Relaxed structures from a DFT study of atomic Cl adsorbed on hydroxylated α-Al2O3(0001), with 15.3 bridging OH per nm²

They can include metastable forms and reference structures, such as a clean host or a free molecule. Learned potentials proposed many of the starting structures, and made any amorphous part.

A slab (Al49ClH21O84, net moment 1 μB), relaxed in r2SCAN+rVV10 with the first 35 atoms held:
155
Lattice="12.5758 0 0 -6.2879 10.891 0 0 0 24" pbc="T T F"
Al 0.001 0 5
Al 8.085 1.556 5
Al 3.594 3.112 5
Al -0.897 4.668 5
Al 7.187 6.224 5
Al 2.696 7.78 5
Al -1.796 9.335 5
O 11.002 0.59 5.137
O 1.299 1.069 5.137
O 3.871 1.453 5.137
O 6.511 2.146 5.137
O 9.383 2.625 5.137
O -0.621 3.009 5.137
O 2.019 3.702 5.137
O 4.892 4.181 5.137
O 7.464 4.565 5.137
O -2.472 5.258 5.137
O 0.401 5.737 5.137
O 2.972 6.121 5.137
O 5.612 6.814 5.137
O -4.091 7.293 5.137
O -1.519 7.677 5.137
O 1.121 8.369 5.137
O 3.994 8.848 5.137
O 6.565 9.233 5.137
O -3.37 9.925 5.137
O -0.498 10.404 5.137
O 2.074 10.789 5.137
Al 5.391 1.038 6.002
Al 0.899 2.594 6.002
Al 8.984 4.149 6.002
Al 4.492 5.705 6.002
Al 0.001 7.261 6.002
Al -4.49 8.817 6.002
Al 3.594 10.373 6.002
Al 2.694 0.52 6.279
Al 10.78 2.075 6.281
Al 6.289 3.632 6.282
Al 1.798 5.187 6.281
Al -2.695 6.741 6.281
Al 5.39 8.298 6.282
Al 0.901 9.854 6.28
O 4.277 0.066 7.278
O 6.788 0.558 7.28
O 9.597 0.932 7.279
O -0.218 1.622 7.278
O 2.298 2.116 7.277
O 5.106 2.489 7.279
O 7.869 3.177 7.281
O 10.381 3.671 7.277
O 0.614 4.046 7.278
O 3.377 4.734 7.28
O 5.891 5.226 7.279
O 8.699 5.601 7.279
O -1.114 6.289 7.28
O 1.399 6.784 7.279
O 4.209 7.156 7.279
O 6.972 7.844 7.282
O -3.092 8.338 7.278
O -0.283 8.714 7.279
O 2.478 9.4 7.281
O 4.992 9.894 7.278
O -4.773 10.268 7.28
Al -1.796 9.335 8.136
Al 12.573 -0.001 8.152
Al 8.088 1.555 8.153
Al 3.593 3.114 8.152
Al -0.899 4.667 8.153
Al 7.188 6.221 8.154
Al 2.699 7.778 8.154
Al 5.392 1.041 8.607
Al 0.892 2.601 8.607
Al 8.98 4.149 8.614
Al 4.49 5.705 8.615
Al 0.004 7.257 8.611
Al -4.495 8.816 8.614
Al 3.591 10.373 8.615
O 8.359 0.12 9.467
O 11.186 0.474 9.469
O 1.103 0.966 9.453
O 3.868 1.67 9.459
O 6.696 2.033 9.466
O 9.198 2.518 9.466
O -0.624 3.233 9.462
O 2.205 3.589 9.464
O 4.706 4.071 9.468
O 7.462 4.788 9.466
O -2.289 5.144 9.468
O 0.215 5.63 9.466
O 2.971 6.344 9.464
O 5.797 6.701 9.468
O 8.301 7.187 9.468
O -1.522 7.892 9.458
O 1.304 8.258 9.471
O 3.809 8.743 9.468
O 6.565 9.456 9.464
O -3.176 9.82 9.466
O -0.682 10.299 9.47
Al 2.668 0.535 10.353
Al 10.784 2.071 10.39
Al 6.291 3.628 10.394
Al 1.8 5.184 10.391
Al -2.697 6.731 10.398
Al 5.393 8.297 10.392
Al 0.911 9.851 10.401
Al 12.56 0.017 10.732
Al 8.067 1.577 10.724
Al 3.573 3.13 10.731
Al -0.918 4.685 10.725
Al 7.162 6.242 10.727
Al 2.676 7.798 10.727
Al -1.799 9.31 10.69
O -4.74 10.445 11.548
O 4.149 0.017 11.553
O 6.928 0.45 11.603
H 4.9 0.646 11.625
O 9.606 1.096 11.568
O -0.42 1.541 11.623
O 2.448 1.991 11.586
H 0.335 2.154 11.649
O 5.117 2.641 11.561
O 7.663 3.095 11.627
O -2.046 3.554 11.607
O 0.623 4.21 11.566
O 3.17 4.651 11.628
O 6.034 5.108 11.606
O 8.704 5.77 11.573
O -1.325 6.207 11.626
O 1.546 6.667 11.606
O 4.217 7.324 11.57
O 6.766 7.765 11.627
O -2.945 8.24 11.598
H 7.52 8.379 11.646
O -0.276 8.88 11.572
O 2.275 9.321 11.629
O 5.151 9.777 11.616
H 8.415 3.71 11.655
H 3.924 5.264 11.656
H -0.573 6.821 11.661
H 3.025 9.939 11.658
H -1.666 3.275 12.443
H 6.398 4.829 12.449
H 1.919 6.391 12.447
H 7.264 0.193 12.464
H 9.776 1.337 12.478
H 2.733 1.726 12.467
H 5.276 2.826 12.486
H 0.797 4.444 12.477
H 8.878 6.01 12.483
H 4.383 7.572 12.478
H -2.616 8.014 12.471
H -0.15 9.131 12.488
H 5.533 9.499 12.451
H -4.524 10.62 12.469
Cl 3.749 0.02 13.882

A slab (Al49ClH21O84, net moment 1 μB), relaxed in r2SCAN+rVV10 with the first 35 atoms held:
155
Lattice="12.5758 0 0 -6.2879 10.891 0 0 0 24" pbc="T T F"
Al 0.001 0 5
Al 8.085 1.556 5
Al 3.594 3.112 5
Al -0.897 4.668 5
Al 7.187 6.224 5
Al 2.696 7.78 5
Al -1.796 9.335 5
O 11.002 0.59 5.137
O 1.299 1.069 5.137
O 3.871 1.453 5.137
O 6.511 2.146 5.137
O 9.383 2.625 5.137
O -0.621 3.009 5.137
O 2.019 3.702 5.137
O 4.892 4.181 5.137
O 7.464 4.565 5.137
O -2.472 5.258 5.137
O 0.401 5.737 5.137
O 2.972 6.121 5.137
O 5.612 6.814 5.137
O -4.091 7.293 5.137
O -1.519 7.677 5.137
O 1.121 8.369 5.137
O 3.994 8.848 5.137
O 6.565 9.233 5.137
O -3.37 9.925 5.137
O -0.498 10.404 5.137
O 2.074 10.789 5.137
Al 5.391 1.038 6.002
Al 0.899 2.594 6.002
Al 8.984 4.149 6.002
Al 4.492 5.705 6.002
Al 0.001 7.261 6.002
Al -4.49 8.817 6.002
Al 3.594 10.373 6.002
Al 2.696 0.519 6.281
Al 10.779 2.073 6.281
Al 6.289 3.631 6.282
Al 1.799 5.187 6.28
Al -2.696 6.744 6.279
Al 5.39 8.299 6.281
Al 0.899 9.855 6.282
O 4.276 0.066 7.28
O 6.789 0.558 7.279
O 9.598 0.933 7.279
O -0.215 1.622 7.28
O 2.298 2.116 7.279
O 5.107 2.489 7.279
O 7.87 3.177 7.282
O 10.382 3.671 7.278
O 0.615 4.046 7.279
O 3.377 4.733 7.281
O 5.89 5.226 7.277
O 8.701 5.6 7.28
O -1.113 6.289 7.278
O 1.399 6.782 7.28
O 4.208 7.155 7.279
O 6.969 7.845 7.278
O -3.091 8.339 7.277
O -0.284 8.712 7.279
O 2.479 9.4 7.281
O 4.992 9.895 7.278
O -4.775 10.269 7.278
Al -0.898 4.667 8.136
Al -0.001 -0.001 8.153
Al 8.086 1.553 8.154
Al 3.597 3.11 8.154
Al 7.184 6.222 8.152
Al 2.698 7.778 8.153
Al -1.796 9.337 8.152
Al 5.389 1.037 8.615
Al 0.902 2.59 8.611
Al 8.979 4.148 8.614
Al 4.49 5.705 8.615
Al 0.002 7.265 8.606
Al -4.497 8.824 8.607
Al 3.591 10.372 8.614
O 8.361 0.12 9.466
O 11.185 0.476 9.469
O 1.114 0.962 9.466
O 3.87 1.676 9.464
O 6.696 2.033 9.468
O 9.2 2.52 9.469
O -0.624 3.225 9.458
O 2.202 3.59 9.471
O 4.707 4.075 9.468
O 7.463 4.788 9.463
O -2.277 5.152 9.466
O 0.217 5.631 9.47
O 2.97 6.343 9.466
O 5.797 6.698 9.469
O 8.29 7.189 9.452
O -1.522 7.893 9.459
O 1.306 8.257 9.467
O 3.809 8.741 9.466
O 6.562 9.456 9.461
O -3.184 9.812 9.464
O -0.684 10.294 9.468
Al 2.699 0.516 10.391
Al 10.777 2.063 10.399
Al 6.292 3.629 10.392
Al 1.809 5.184 10.401
Al -2.722 6.758 10.353
Al 5.395 8.294 10.39
Al 0.901 9.851 10.394
Al 12.556 0.018 10.725
Al 8.061 1.574 10.727
Al 3.574 3.13 10.727
Al -0.9 4.643 10.69
Al 7.171 6.24 10.732
Al 2.678 7.8 10.724
Al -1.817 9.353 10.731
O 8.735 5.777 11.547
O 6.933 0.441 11.607
O 9.603 1.103 11.574
O -0.426 1.539 11.626
O 2.445 1.999 11.607
O 5.116 2.656 11.569
O 7.664 3.097 11.627
O -2.046 3.573 11.598
H 8.418 3.711 11.646
O 0.623 4.213 11.572
O 3.174 4.654 11.629
O 6.049 5.11 11.616
O -1.241 6.241 11.554
O 1.538 6.673 11.603
H -0.488 6.87 11.626
O 4.216 7.319 11.568
O 6.767 7.765 11.622
O -2.942 8.214 11.585
H 7.522 8.377 11.649
O -0.273 8.865 11.561
O 2.273 9.319 11.628
O 5.141 9.777 11.607
O -4.766 10.433 11.566
O -2.219 10.874 11.628
H 4.823 0.596 11.656
H 0.327 2.153 11.662
H 3.924 5.271 11.657
H 3.026 9.933 11.656
H 7.297 0.16 12.449
H 2.818 1.724 12.447
H 5.522 9.498 12.444
H 9.775 1.343 12.484
H 5.284 2.901 12.478
H -1.717 3.349 12.472
H 0.748 4.462 12.488
H 6.43 4.832 12.452
H 8.952 5.949 12.468
H 1.875 6.417 12.465
H 4.387 7.56 12.478
H -2.657 7.948 12.467
H -0.116 9.053 12.487
H -4.591 10.664 12.477
Cl -1.645 6.244 13.882

A slab (Al49ClH21O84, net moment 1 μB), relaxed in r2SCAN+rVV10 with the first 35 atoms held:
155
Lattice="12.5758 0 0 -6.2879 10.891 0 0 0 24" pbc="T T F"
Al 0.001 0 5
Al 8.085 1.556 5
Al 3.594 3.112 5
Al -0.897 4.668 5
Al 7.187 6.224 5
Al 2.696 7.78 5
Al -1.796 9.335 5
O 11.002 0.59 5.137
O 1.299 1.069 5.137
O 3.871 1.453 5.137
O 6.511 2.146 5.137
O 9.383 2.625 5.137
O -0.621 3.009 5.137
O 2.019 3.702 5.137
O 4.892 4.181 5.137
O 7.464 4.565 5.137
O -2.472 5.258 5.137
O 0.401 5.737 5.137
O 2.972 6.121 5.137
O 5.612 6.814 5.137
O -4.091 7.293 5.137
O -1.519 7.677 5.137
O 1.121 8.369 5.137
O 3.994 8.848 5.137
O 6.565 9.233 5.137
O -3.37 9.925 5.137
O -0.498 10.404 5.137
O 2.074 10.789 5.137
Al 5.391 1.038 6.002
Al 0.899 2.594 6.002
Al 8.984 4.149 6.002
Al 4.492 5.705 6.002
Al 0.001 7.261 6.002
Al -4.49 8.817 6.002
Al 3.594 10.373 6.002
Al 2.697 0.519 6.28
Al 10.779 2.076 6.279
Al 6.289 3.631 6.281
Al 1.798 5.188 6.282
Al -2.694 6.743 6.281
Al 5.39 8.297 6.281
Al 0.899 9.854 6.282
O 4.275 0.065 7.282
O 6.789 0.558 7.277
O 9.599 0.933 7.28
O -0.215 1.622 7.278
O 2.297 2.114 7.28
O 5.106 2.488 7.279
O 7.867 3.178 7.278
O 10.383 3.671 7.277
O 0.614 4.044 7.279
O 3.377 4.732 7.281
O 5.89 5.227 7.277
O 8.699 5.601 7.278
O -1.114 6.29 7.28
O 1.399 6.782 7.279
O 4.208 7.156 7.279
O 6.971 7.845 7.28
O -3.092 8.339 7.279
O -0.282 8.712 7.279
O 2.48 9.4 7.281
O 4.992 9.894 7.278
O -4.774 10.269 7.279
Al 0.001 0 8.136
Al 8.082 1.555 8.152
Al 3.597 3.111 8.153
Al -0.898 4.67 8.152
Al 7.185 6.223 8.153
Al 2.697 7.777 8.154
Al -1.792 9.334 8.154
Al 5.388 1.037 8.615
Al 0.901 2.597 8.607
Al 8.977 4.157 8.607
Al 4.489 5.705 8.614
Al -0.001 7.26 8.615
Al -4.488 8.813 8.611
Al 3.59 10.372 8.614
O 8.362 0.121 9.464
O 11.197 0.485 9.465
O 1.115 0.963 9.469
O 3.868 1.676 9.466
O 6.695 2.03 9.469
O 9.188 2.522 9.452
O -0.624 3.226 9.459
O 2.204 3.589 9.466
O 4.707 4.074 9.466
O 7.461 4.789 9.462
O -2.286 5.144 9.464
O 0.215 5.627 9.468
O 2.971 6.344 9.466
O 5.796 6.7 9.469
O 8.3 7.186 9.466
O -1.52 7.9 9.464
O 1.306 8.257 9.468
O 3.81 8.743 9.469
O 6.562 9.448 9.458
O -3.187 9.813 9.471
O -0.683 10.299 9.468
Al 2.708 0.516 10.401
Al 10.753 2.091 10.353
Al 6.293 3.626 10.39
Al 1.8 5.184 10.394
Al -2.691 6.739 10.391
Al 5.388 8.287 10.399
Al 0.902 9.853 10.392
Al 8.069 1.572 10.732
Al 3.576 3.133 10.724
Al -0.919 4.686 10.731
Al 7.167 6.241 10.725
Al 2.671 7.797 10.727
Al -1.815 9.354 10.727
Al 6.286 10.866 10.69
O 9.633 1.11 11.548
O 6.947 0.442 11.615
O -0.342 1.573 11.553
O 2.437 2.006 11.603
H 0.411 2.201 11.626
O 5.115 2.652 11.568
O 7.665 3.097 11.623
O -2.043 3.546 11.586
H 8.42 3.71 11.649
O 0.625 4.198 11.561
O 3.172 4.651 11.627
O 6.039 5.109 11.607
O 8.708 5.765 11.566
O -1.321 6.207 11.628
O 1.543 6.664 11.607
O 4.213 7.327 11.573
O 6.76 7.763 11.626
O -2.945 8.223 11.607
O -0.274 8.879 11.569
O 2.275 9.321 11.627
O 5.14 9.797 11.598
H 3.029 9.934 11.646
O -4.767 10.437 11.573
O -2.216 10.877 11.628
H 4.823 0.604 11.657
H 3.925 5.266 11.655
H -0.568 6.82 11.656
H 7.512 8.377 11.662
H 6.419 4.831 12.444
H 1.908 6.383 12.449
H -2.572 7.947 12.447
H 7.329 0.164 12.451
H 9.849 1.282 12.469
H 2.773 1.749 12.464
H 5.284 2.892 12.478
H -1.758 3.281 12.468
H 0.784 4.383 12.487
H 8.882 6 12.477
H 4.385 7.567 12.483
H -0.105 9.124 12.478
H 5.469 9.573 12.472
H -4.644 10.69 12.488
Cl -0.742 1.574 13.883

A slab (Al49ClH21O84, net moment 1 μB), relaxed in r2SCAN+rVV10 with the first 35 atoms held:
155
Lattice="12.5758 0 0 -6.2879 10.891 0 0 0 24" pbc="T T F"
Al 0.001 0 5
Al 8.085 1.556 5
Al 3.594 3.112 5
Al -0.897 4.668 5
Al 7.187 6.224 5
Al 2.696 7.78 5
Al -1.796 9.335 5
O 11.002 0.59 5.137
O 1.299 1.069 5.137
O 3.871 1.453 5.137
O 6.511 2.146 5.137
O 9.383 2.625 5.137
O -0.621 3.009 5.137
O 2.019 3.702 5.137
O 4.892 4.181 5.137
O 7.464 4.565 5.137
O -2.472 5.258 5.137
O 0.401 5.737 5.137
O 2.972 6.121 5.137
O 5.612 6.814 5.137
O -4.091 7.293 5.137
O -1.519 7.677 5.137
O 1.121 8.369 5.137
O 3.994 8.848 5.137
O 6.565 9.233 5.137
O -3.37 9.925 5.137
O -0.498 10.404 5.137
O 2.074 10.789 5.137
Al 5.391 1.038 6.002
Al 0.899 2.594 6.002
Al 8.984 4.149 6.002
Al 4.492 5.705 6.002
Al 0.001 7.261 6.002
Al -4.49 8.817 6.002
Al 3.594 10.373 6.002
Al 2.695 0.517 6.281
Al 10.78 2.075 6.282
Al 6.291 3.631 6.28
Al 1.796 5.188 6.279
Al -2.694 6.743 6.281
Al 5.391 8.299 6.282
Al 0.899 9.854 6.281
O 4.276 0.066 7.28
O 6.789 0.56 7.279
O 9.598 0.933 7.279
O -0.215 1.621 7.282
O 2.298 2.115 7.277
O 5.107 2.49 7.279
O 7.868 3.177 7.282
O 10.382 3.67 7.277
O 0.616 4.045 7.28
O 3.379 4.733 7.278
O 5.89 5.226 7.28
O 8.699 5.6 7.279
O -1.116 6.289 7.278
O 1.4 6.783 7.277
O 4.208 7.156 7.279
O 6.97 7.844 7.281
O -3.093 8.339 7.278
O -0.284 8.713 7.278
O 2.479 9.401 7.28
O 4.992 9.893 7.279
O -4.775 10.268 7.279
Al 3.594 3.111 8.136
Al 8.089 1.554 8.154
Al -0.901 4.667 8.152
Al 7.19 6.222 8.153
Al 2.695 7.781 8.152
Al -1.797 9.335 8.153
Al -6.286 10.889 8.154
Al 5.393 1.034 8.611
Al 0.895 2.592 8.614
Al 8.981 4.149 8.615
Al 4.494 5.709 8.606
Al -0.006 7.269 8.607
Al -4.494 8.816 8.613
Al 3.592 10.372 8.615
O 8.361 0.12 9.464
O 11.187 0.478 9.468
O 1.115 0.964 9.469
O 3.867 1.669 9.458
O 6.694 2.034 9.471
O 9.198 2.519 9.468
O -0.621 3.233 9.464
O 2.214 3.596 9.465
O 4.708 4.075 9.469
O 7.461 4.788 9.466
O -2.288 5.142 9.469
O 0.205 5.634 9.453
O 2.97 6.338 9.459
O 5.798 6.701 9.466
O 8.3 7.186 9.466
O -1.522 7.9 9.462
O 1.307 8.256 9.464
O 3.808 8.739 9.468
O 6.564 9.456 9.466
O -3.187 9.812 9.469
O -0.683 10.297 9.466
Al 2.693 0.507 10.399
Al 10.783 2.074 10.392
Al 6.301 3.628 10.401
Al 1.77 5.203 10.353
Al -2.69 6.738 10.39
Al 5.393 8.296 10.394
Al 0.902 9.851 10.391
Al 12.552 0.018 10.727
Al 8.066 1.575 10.727
Al 3.591 3.087 10.69
Al -0.913 4.684 10.732
Al 7.169 6.245 10.724
Al 2.674 7.798 10.731
Al -1.816 9.353 10.725
O 0.65 4.222 11.548
O 6.936 0.444 11.607
O 9.607 1.1 11.569
O -0.42 1.541 11.627
O 2.445 2.017 11.598
H 0.333 2.155 11.647
O 5.114 2.658 11.572
O 7.665 3.098 11.629
O -2.035 3.554 11.616
O 3.252 4.685 11.552
O 6.029 5.117 11.603
H 4.006 5.312 11.624
O 8.707 5.763 11.568
O -1.318 6.209 11.623
O 1.55 6.658 11.586
H -0.563 6.821 11.648
O 4.218 7.31 11.561
O 6.765 7.763 11.628
O -2.944 8.221 11.607
O -0.275 8.877 11.566
O 2.272 9.319 11.628
O 5.136 9.776 11.606
O -4.77 10.438 11.573
O -2.223 10.874 11.626
H 4.817 0.598 11.661
H 8.415 3.716 11.658
H 7.517 8.378 11.655
H 3.026 9.932 11.655
H 7.31 0.169 12.447
H -2.563 7.942 12.443
H 5.499 9.497 12.449
H 9.777 1.344 12.478
H 2.771 1.794 12.473
H 5.239 2.908 12.488
H -1.653 3.276 12.451
H 0.868 4.396 12.468
H 6.364 4.862 12.465
H 8.878 6.003 12.478
H 1.837 6.393 12.467
H 4.377 7.494 12.487
H -0.102 9.113 12.477
H -4.597 10.678 12.483
Cl 2.862 4.681 13.882
